Relaxed structures: P63/mmc Hf(0001) on P42/nmc ZrO2(101)

8 cells of Hf(0001) on 3 of ZrO2(101), with [11-20] along [10-1]; the film is strained by −0.7% and −2.2% in the plane and +0.5% along its normal. The learned potential PET-MAD placed the film on the substrate, for up to three pairs of terminations. DFT then relaxed up to 6 Å on each side of the interface, with the rest of the substrate held and the rest of the film rigid, and the same atoms of each slab alone.

The interface (Hf40O84Zr42), relaxed in r2SCAN+rVV10:
166
Lattice="0 6.3232 0 -10.7875 0 0 0 0 44.8" pbc="T T F"
O -9.009 5.756 6.669
O -5.413 5.756 6.669
O -1.818 5.756 6.669
O -10.786 2.259 6.884
O -7.19 2.259 6.884
O -3.594 2.259 6.884
Zr -8.994 1.315 7.498
Zr -5.399 1.315 7.498
Zr -1.803 1.315 7.498
Zr -10.769 4.576 7.615
Zr -7.173 4.576 7.615
Zr -3.577 4.576 7.615
O -8.983 3.701 8.187
O -5.387 3.701 8.187
O -1.791 3.701 8.187
O -7.2 0.112 8.446
O -3.604 0.112 8.446
O -0.009 0.112 8.446
O -8.995 1.537 9.582
O -5.399 1.537 9.582
O -1.803 1.537 9.582
O -10.783 4.298 9.85
O -7.187 4.298 9.85
O -3.591 4.298 9.85
Zr -8.988 3.415 10.443
Zr -5.392 3.415 10.443
Zr -1.796 3.415 10.443
Zr -10.786 0.289 10.497
Zr -7.19 0.289 10.497
Zr -3.594 0.289 10.497
O -8.988 5.743 11.069
O -5.393 5.743 11.069
O -1.797 5.743 11.069
O -7.193 2.171 11.349
O -3.597 2.171 11.349
O -0.001 2.171 11.349
O -8.99 3.611 12.532
O -5.394 3.611 12.532
O -1.798 3.611 12.532
O -7.192 0.022 12.827
O -3.596 0.022 12.827
O 0 0.022 12.827
Zr -7.192 2.328 13.419
Zr -3.596 2.328 13.419
Zr 0 2.328 13.419
Zr -8.99 5.489 13.419
Zr -5.394 5.489 13.419
Zr -1.798 5.489 13.419
O -8.99 1.471 14.011
O -5.394 1.471 14.011
O -1.798 1.471 14.011
O -7.192 4.206 14.306
O -3.596 4.206 14.306
O 0 4.206 14.306
O -8.99 5.655 15.49
O -5.394 5.655 15.49
O -1.798 5.655 15.49
O -7.192 2.067 15.785
O -3.596 2.067 15.785
O 0 2.067 15.785
Zr -8.99 1.211 16.377
Zr -5.394 1.211 16.377
Zr -1.798 1.211 16.377
Zr -7.192 4.372 16.377
Zr -3.596 4.372 16.377
Zr 0 4.372 16.377
O -8.99 3.516 16.969
O -5.394 3.516 16.969
O -1.798 3.516 16.969
O -7.192 6.251 17.264
O -3.596 6.251 17.264
O 0 6.251 17.264
O -8.99 1.377 18.448
O -5.394 1.377 18.448
O -1.798 1.377 18.448
O -7.192 4.112 18.743
O -3.596 4.112 18.743
O 0 4.112 18.743
Zr -7.192 0.094 19.335
Zr -3.596 0.094 19.335
Zr 0 0.094 19.335
Zr -8.99 3.256 19.335
Zr -5.394 3.256 19.335
Zr -1.798 3.256 19.335
O -8.99 5.561 19.927
O -5.394 5.561 19.927
O -1.798 5.561 19.927
O -7.192 1.973 20.222
O -3.596 1.973 20.222
O 0 1.973 20.222
O -8.967 3.43 21.418
O -5.436 3.423 21.388
O -1.791 3.41 21.401
O -0.001 6.136 21.647
O -3.608 6.169 21.68
O -7.17 6.175 21.758
Zr -1.812 5.313 22.227
Zr -7.196 2.12 22.311
Zr -10.782 2.158 22.264
Zr -3.574 2.161 22.269
Zr -8.974 5.327 22.315
Zr -5.367 5.273 22.351
O -9.064 1.23 22.84
O -1.772 1.232 22.863
O -5.341 1.36 22.944
O -3.657 4.018 23.1
O -10.77 4.092 23.112
O -7.157 4.005 23.215
O -1.904 5.367 24.343
O -5.191 5.578 24.424
O -8.907 5.409 24.531
O -7.289 1.716 24.612
O -0.113 2.106 24.72
O -3.384 2.077 24.761
Zr -1.736 0.916 25.216
Zr -10.773 4.281 25.155
Zr -5.241 1.191 25.255
Zr -7.428 3.86 25.277
Zr -3.667 4.295 25.255
Zr -9.159 1.057 25.383
O -5.461 3.256 25.607
O -0.098 6.174 26.013
O -9.242 3.418 26.544
O -1.585 4.001 26.508
O -3.577 6.23 26.479
O -6.694 4.97 26.891
Hf -5.554 3.221 27.83
Hf -0.269 3.108 28.04
Hf -5.676 0.055 28.102
Hf -0.135 0.184 28.091
Hf -2.982 1.553 28.099
Hf -2.907 4.728 28.126
Hf -8.364 4.857 28.14
Hf -8.318 1.712 28.196
Hf -4.765 4.793 30.544
Hf -2.055 0.013 30.563
Hf -7.443 0.068 30.611
Hf -10.129 1.647 30.639
Hf -4.753 1.657 30.557
Hf -7.396 3.246 30.57
Hf -2.031 3.166 30.561
Hf -10.171 4.741 30.563
Hf -5.622 0.048 33.131
Hf -0.228 0.048 33.131
Hf -8.319 1.629 33.131
Hf -2.925 1.629 33.131
Hf -5.622 3.21 33.131
Hf -0.228 3.21 33.131
Hf -8.319 4.79 33.131
Hf -2.925 4.79 33.131
Hf -7.449 0.043 35.7
Hf -2.055 0.043 35.7
Hf -10.146 1.623 35.7
Hf -4.752 1.623 35.7
Hf -7.449 3.204 35.7
Hf -2.055 3.204 35.7
Hf -10.146 4.785 35.7
Hf -4.752 4.785 35.7
Hf -5.63 0.043 38.141
Hf -0.236 0.043 38.141
Hf -8.327 1.624 38.141
Hf -2.933 1.624 38.141
Hf -5.63 3.205 38.141
Hf -0.236 3.205 38.141
Hf -8.327 4.786 38.141
Hf -2.933 4.786 38.141

The strained slab of P63/mmc Hf(0001) alone (Hf40), relaxed in r2SCAN+rVV10:
40
Lattice="0 6.3232 0 -10.7875 0 0 0 0 23.04" pbc="T T F"
Hf -8.338 1.834 6.549
Hf -2.944 4.996 6.549
Hf -5.641 0.254 6.55
Hf -0.247 0.252 6.55
Hf -2.945 1.834 6.551
Hf -5.64 3.414 6.55
Hf -0.247 3.416 6.55
Hf -8.339 4.996 6.551
Hf -7.455 0.253 8.924
Hf -2.061 0.253 8.924
Hf -10.152 1.834 8.924
Hf -4.758 1.834 8.926
Hf -7.455 3.415 8.924
Hf -2.062 3.415 8.924
Hf -10.152 4.996 8.926
Hf -4.758 4.996 8.924
Hf -5.628 0.255 11.521
Hf -0.235 0.255 11.521
Hf -8.325 1.835 11.521
Hf -2.932 1.835 11.521
Hf -5.628 3.416 11.521
Hf -0.235 3.416 11.521
Hf -8.325 4.997 11.521
Hf -2.932 4.997 11.521
Hf -7.455 0.249 14.089
Hf -2.061 0.249 14.089
Hf -10.152 1.83 14.089
Hf -4.758 1.83 14.089
Hf -7.455 3.411 14.089
Hf -2.061 3.411 14.089
Hf -10.152 4.991 14.089
Hf -4.758 4.991 14.089
Hf -5.636 0.25 16.53
Hf -0.242 0.25 16.53
Hf -8.333 1.83 16.53
Hf -2.939 1.83 16.53
Hf -5.636 3.411 16.53
Hf -0.242 3.411 16.53
Hf -8.333 4.992 16.53
Hf -2.939 4.992 16.53
